Relaxed crystal structures

Ca2FeGaO5 (Ima2), relaxed in r2SCAN:
{"group": "Ima2", "cell": {"a": 14.614, "b": 5.623, "c": 5.377}, "sites": [["Ca", "8c", 0.1078, 0.0289, 0.49], ["Fe", "4a", 0, 0, 0.0026], ["Ga", "4b", 0.25, 0.93, 0.9603], ["O", "8c", 0.9853, 0.255, 0.2513], ["O", "8c", 0.1427, 0.0744, 0.0401], ["O", "4b", 0.25, 0.873, 0.6119]]}

BaFeGaO4 (Cmc21), relaxed in r2SCAN:
{"group": "Cmc2_1", "cell": {"a": 8.478, "b": 18.993, "c": 5.35}, "sites": [["Ba", "4a", 0, 0.1302, 0.25], ["Ba", "4a", 0, 0.6183, 0.2148], ["Ga", "8b", 0.2831, 0.0432, 0.7237], ["Fe", "8b", 0.2919, 0.2096, 0.7399], ["O", "8b", 0.2241, 0.0372, 0.3929], ["O", "8b", 0.2087, 0.1247, 0.8676], ["O", "8b", 0.286, 0.2099, 0.3935], ["O", "4a", 0, 0.4498, 0.2361], ["O", "4a", 0, 0.2836, 0.333]]}

K3Fe2GaO6 (P21), relaxed in r2SCAN:
{"group": "P2_1", "cell": {"a": 24.038, "b": 5.584, "c": 5.613, "beta": 89.98}, "sites": [["Fe", "2a", 0.0418, 0.0168, 0.0471], ["Fe", "2a", 0.1252, 0.0162, 0.5471], ["Fe", "2a", 0.2089, 0.5162, 0.4541], ["Fe", "2a", 0.2932, 0.5155, 0.955], ["Ga", "2a", 0.3768, 0.0153, 0.0422], ["Ga", "2a", 0.4587, 0.0127, 0.5417], ["K", "2a", 0.0414, 0.4948, 0.4689], ["K", "2a", 0.1262, 0.4944, 0.9696], ["K", "2a", 0.2087, 0.9949, 0.03], ["K", "2a", 0.2929, 0.9943, 0.5281], ["K", "2a", 0.3749, 0.4944, 0.4709], ["K", "2a", 0.4597, 0.4957, 0.9699], ["O", "2a", 0.0212, 0.3361, 0.0174], ["O", "2a", 0.1461, 0.3351, 0.5178], ["O", "2a", 0.1879, 0.8348, 0.4813], ["O", "2a", 0.3131, 0.8411, 0.9832], ["O", "2a", 0.3571, 0.3347, 0.0165], ["O", "2a", 0.4784, 0.3327, 0.5149], ["O", "2a", 0.0629, 0.9599, 0.3602], ["O", "2a", 0.104, 0.9587, 0.8601], ["O", "2a", 0.2311, 0.4588, 0.1425], ["O", "2a", 0.2706, 0.4594, 0.6441], ["O", "2a", 0.3972, 0.9531, 0.3549], ["O", "2a", 0.4377, 0.9528, 0.8538]]}

Cs3Fe2GaO6 (P21), relaxed in r2SCAN:
{"group": "P2_1", "cell": {"a": 24.96, "b": 5.937, "c": 5.899, "beta": 89.98}, "sites": [["Fe", "2a", 0.0418, 0.0054, 0.0291], ["Fe", "2a", 0.1255, -0.0229, 0.5291], ["Fe", "2a", 0.2095, 0.4783, 0.4755], ["Fe", "2a", 0.2942, 0.505, 0.9761], ["Ga", "2a", 0.3777, 0.005, 0.0217], ["Ga", "2a", 0.4593, -0.0183, 0.5217], ["Cs", "2a", 0.0406, 0.5072, 0.4532], ["Cs", "2a", 0.1275, 0.4749, 0.9547], ["Cs", "2a", 0.2086, 0.9749, 0.0455], ["Cs", "2a", 0.2942, 1.0086, 0.543], ["Cs", "2a", 0.3748, 0.5101, 0.463], ["Cs", "2a", 0.4598, 0.4765, 0.9643], ["O", "2a", 0.0092, 0.2788, -0.0401], ["O", "2a", 0.1756, 0.2071, 0.5412], ["O", "2a", 0.1591, 0.7066, 0.4564], ["O", "2a", 0.3269, 0.7818, 1.0509], ["O", "2a", 0.345, 0.2746, -0.0548], ["O", "2a", 0.5088, 0.21, 0.5573], ["O", "2a", 0.0737, 1.0336, 0.3114], ["O", "2a", 0.0936, 0.9462, 0.8111], ["O", "2a", 0.2443, 0.4449, 0.2003], ["O", "2a", 0.2589, 0.5388, 0.7023], ["O", "2a", 0.4102, 1.052, 0.2993], ["O", "2a", 0.4264, 0.9326, 0.798]]}

RbFeO2 (Pna21), relaxed in r2SCAN:
{"group": "Pna2_1", "cell": {"a": 5.817, "b": 8.09, "c": 5.816}, "sites": [["Rb", "4a", 0.0489, 0.123, 0], ["Fe", "4a", 0.0436, 0.6258, 0.014], ["O", "4a", 0.0074, 0.5469, 0.3113], ["O", "4a", 0.1564, 0.1981, 0.4732]]}

Rb3Fe2GaO6 (P21), relaxed in r2SCAN:
{"group": "P2_1", "cell": {"a": 24.631, "b": 5.714, "c": 5.739, "beta": 89.97}, "sites": [["Fe", "2a", 0.0416, 0.015, 0.0353], ["Fe", "2a", 0.1253, 0.0137, 0.5354], ["Fe", "2a", 0.209, 0.5138, 0.4671], ["Fe", "2a", 0.2938, 0.514, 0.9679], ["Ga", "2a", 0.377, 0.0137, 0.0303], ["Ga", "2a", 0.459, 0.0116, 0.53], ["Rb", "2a", 0.0413, 0.4992, 0.4777], ["Rb", "2a", 0.1268, 0.4989, 0.9789], ["Rb", "2a", 0.2087, -0.0002, 0.0209], ["Rb", "2a", 0.2931, 0, 0.519], ["Rb", "2a", 0.3746, 0.5001, 0.4811], ["Rb", "2a", 0.4599, 0.5013, 0.9809], ["O", "2a", 0.0181, 0.3229, 0.0104], ["O", "2a", 0.1495, 0.3206, 0.5115], ["O", "2a", 0.1847, 0.8204, 0.4867], ["O", "2a", 0.3165, 0.8283, 0.9888], ["O", "2a", 0.3545, 0.3215, 0.0089], ["O", "2a", 0.4812, 0.321, 0.5101], ["O", "2a", 0.0676, 0.9659, 0.3343], ["O", "2a", 0.0992, 0.9632, 0.8342], ["O", "2a", 0.2369, 0.4625, 0.1718], ["O", "2a", 0.2655, 0.4646, 0.6734], ["O", "2a", 0.4021, 0.9575, 0.3292], ["O", "2a", 0.4333, 0.9563, 0.8278]]}

Rb3Fe2GaO6 (P21), relaxed in HSE06:
{"group": "P2_1", "cell": {"a": 24.409, "b": 5.794, "c": 5.807, "beta": 89.98}, "sites": [["Fe", "2a", 0.0419, 0.015, 0.0404], ["Fe", "2a", 0.1254, 0.0142, 0.5404], ["Fe", "2a", 0.2095, 0.5142, 0.4614], ["Fe", "2a", 0.294, 0.5142, 0.9618], ["Ga", "2a", 0.3775, 0.0141, 0.0358], ["Ga", "2a", 0.4589, 0.0128, 0.5355], ["Rb", "2a", 0.0412, 0.4994, 0.4598], ["Rb", "2a", 0.1269, 0.4992, 0.9605], ["Rb", "2a", 0.209, -0.0002, 0.0397], ["Rb", "2a", 0.2938, -0.0004, 0.5382], ["Rb", "2a", 0.3751, 0.5003, 0.4611], ["Rb", "2a", 0.4598, 0.5014, 0.9609], ["O", "2a", 0.0169, 0.317, 0.0094], ["O", "2a", 0.1509, 0.3155, 0.5093], ["O", "2a", 0.1839, 0.8153, 0.4892], ["O", "2a", 0.3184, 0.8207, 0.9905], ["O", "2a", 0.3532, 0.315, 0.0082], ["O", "2a", 0.4824, 0.3161, 0.5081], ["O", "2a", 0.0669, 0.9704, 0.3402], ["O", "2a", 0.1005, 0.9693, 0.8402], ["O", "2a", 0.2359, 0.4689, 0.164], ["O", "2a", 0.2672, 0.4697, 0.6654], ["O", "2a", 0.4014, 0.9641, 0.3349], ["O", "2a", 0.4346, 0.9643, 0.8339]]}

RbCoO2 (Pna21), relaxed in r2SCAN:
{"group": "Pna2_1", "cell": {"a": 5.596, "b": 8.344, "c": 5.604}, "sites": [["Rb", "4a", 0.0371, 0.1217, 0], ["Co", "4a", 0.0333, 0.6248, 0.0173], ["O", "4a", -0.0241, 0.5503, 0.3278], ["O", "4a", 0.1531, 0.1999, 0.4877]]}

Fe3GaO6 (Pna21), relaxed in r2SCAN:
{"group": "Pna2_1", "cell": {"a": 5.056, "b": 8.775, "c": 9.463}, "sites": [["Fe", "4a", 0.1978, 0.1511, 0.5807], ["Fe", "4a", 0.6845, 0.0354, 0.793], ["Ga", "4a", 0.1763, 0.1522, -0.0014], ["Fe", "4a", 0.8, 0.1589, 0.306], ["O", "4a", 0.976, 0.3257, 0.4258], ["O", "4a", 0.5136, 0.488, 0.4314], ["O", "4a", 0.6511, 0.9961, 0.1977], ["O", "4a", 0.1518, 0.1596, 0.1939], ["O", "4a", 0.8494, 0.1696, 0.6701], ["O", "4a", 0.5172, 0.1698, 0.9366]]}

Cs2RbFe2GaO6 (P21), relaxed in r2SCAN:
{"group": "P2_1", "cell": {"a": 24.971, "b": 5.846, "c": 5.866, "beta": 90.02}, "sites": [["Fe", "2a", 0.0423, 0.0109, 0.0229], ["Fe", "2a", 0.1279, 0.005, 0.523], ["Fe", "2a", 0.214, 0.505, 0.478], ["Fe", "2a", 0.2997, 0.513, 0.9777], ["Ga", "2a", 0.3823, 0.012, 0.0297], ["Ga", "2a", 0.4615, 0.0167, 0.5286], ["Cs", "2a", 0.0426, 0.4978, 0.4788], ["Cs", "2a", 0.1288, 0.5044, 0.9778], ["Cs", "2a", 0.2121, 1.0047, 0.0243], ["Cs", "2a", 0.2979, 0.0013, 0.5235], ["Rb", "2a", 0.3772, 0.5059, 0.4694], ["Rb", "2a", 0.4607, 0.5065, 0.9678], ["O", "2a", 0.0133, 0.3023, 0.0032], ["O", "2a", 0.1598, 0.2902, 0.5028], ["O", "2a", 0.1818, 0.7891, 0.4987], ["O", "2a", 0.3253, 0.8147, 0.993], ["O", "2a", 0.3573, 0.3092, 0.0117], ["O", "2a", 0.4803, 0.3233, 0.5039], ["O", "2a", 0.0752, 0.9738, 0.3032], ["O", "2a", 0.0946, 0.974, 0.8029], ["O", "2a", 0.2473, 0.475, 0.1976], ["O", "2a", 0.2669, 0.4733, 0.6976], ["O", "2a", 0.4089, 0.9512, 0.318], ["O", "2a", 0.4359, 0.9636, 0.8197]]}

Rb3Fe2GaO6 (P2221), relaxed in r2SCAN:
{"group": "P222_1", "cell": {"a": 23.795, "b": 5.784, "c": 5.796}, "sites": [["Fe", "2a", 0.042, 0, 0], ["Fe", "2b", 0.1262, 0.5, 0], ["Fe", "2b", 0.7896, 0.5, 0], ["Fe", "2a", 0.705, 0, 0], ["Ga", "2a", 0.3784, 0, 0], ["Ga", "2b", 0.4595, 0.5, 0], ["Rb", "2b", 0.9579, 0.5, 0], ["Rb", "2a", 0.8736, 0, 0], ["Rb", "2a", 0.2107, 0, 0], ["Rb", "2b", 0.294, 0.5, 0], ["Rb", "2b", 0.6231, 0.5, 0], ["Rb", "2a", 0.5409, 0, 0], ["O", "2c", 0, 0.1017, 0.25], ["O", "4e", 0.0841, 0.25, 0.8983], ["O", "4e", 0.1683, 0.399, 0.2501], ["O", "4e", 0.2525, 0.7506, 0.4005], ["O", "4e", 0.3367, 0.1064, 0.2464], ["O", "4e", 0.419, 0.25, 0.8915], ["O", "2d", 0.5, 0.3924, 0.25]]}

Rb3Fe2GaO6 (P21), relaxed in r2SCAN:
{"group": "P2_1", "cell": {"a": 24.239, "b": 5.746, "c": 5.708, "beta": 89.97}, "sites": [["Fe", "2a", 0.0416, 0.02, 0.0309], ["Fe", "2a", 0.1262, 0.9833, 0.5311], ["Fe", "2a", 0.2096, 0.4847, 0.4735], ["Fe", "2a", 0.2948, 0.5174, 0.9726], ["Ga", "2a", 0.3776, 0.0164, 0.0196], ["Ga", "2a", 0.4595, 0.9913, 0.5208], ["Rb", "2a", 0.0401, 0.5351, 0.4654], ["Rb", "2a", 0.1283, 0.4684, 0.9678], ["Rb", "2a", 0.2089, 0.9687, 0.0323], ["Rb", "2a", 0.2955, 0.0334, 0.5272], ["Rb", "2a", 0.3753, 0.534, 0.473], ["Rb", "2a", 0.4606, 0.4739, 0.9768], ["O", "2a", 0.0133, 0.3009, 0.9204], ["O", "2a", 0.1804, 0.2048, 0.5816], ["O", "2a", 0.1552, 0.7045, 0.418], ["O", "2a", 0.3242, 0.7991, 0.0894], ["O", "2a", 0.3481, 0.2914, 0.9053], ["O", "2a", 0.5106, 0.2169, 0.5957], ["O", "2a", 0.0741, 0.0858, 0.3175], ["O", "2a", 0.0936, 0.9154, 0.8171], ["O", "2a", 0.2442, 0.416, 0.192], ["O", "2a", 0.2596, 0.5907, 0.694], ["O", "2a", 0.4119, 0.1022, 0.2958], ["O", "2a", 0.4248, 0.9014, 0.795]]}
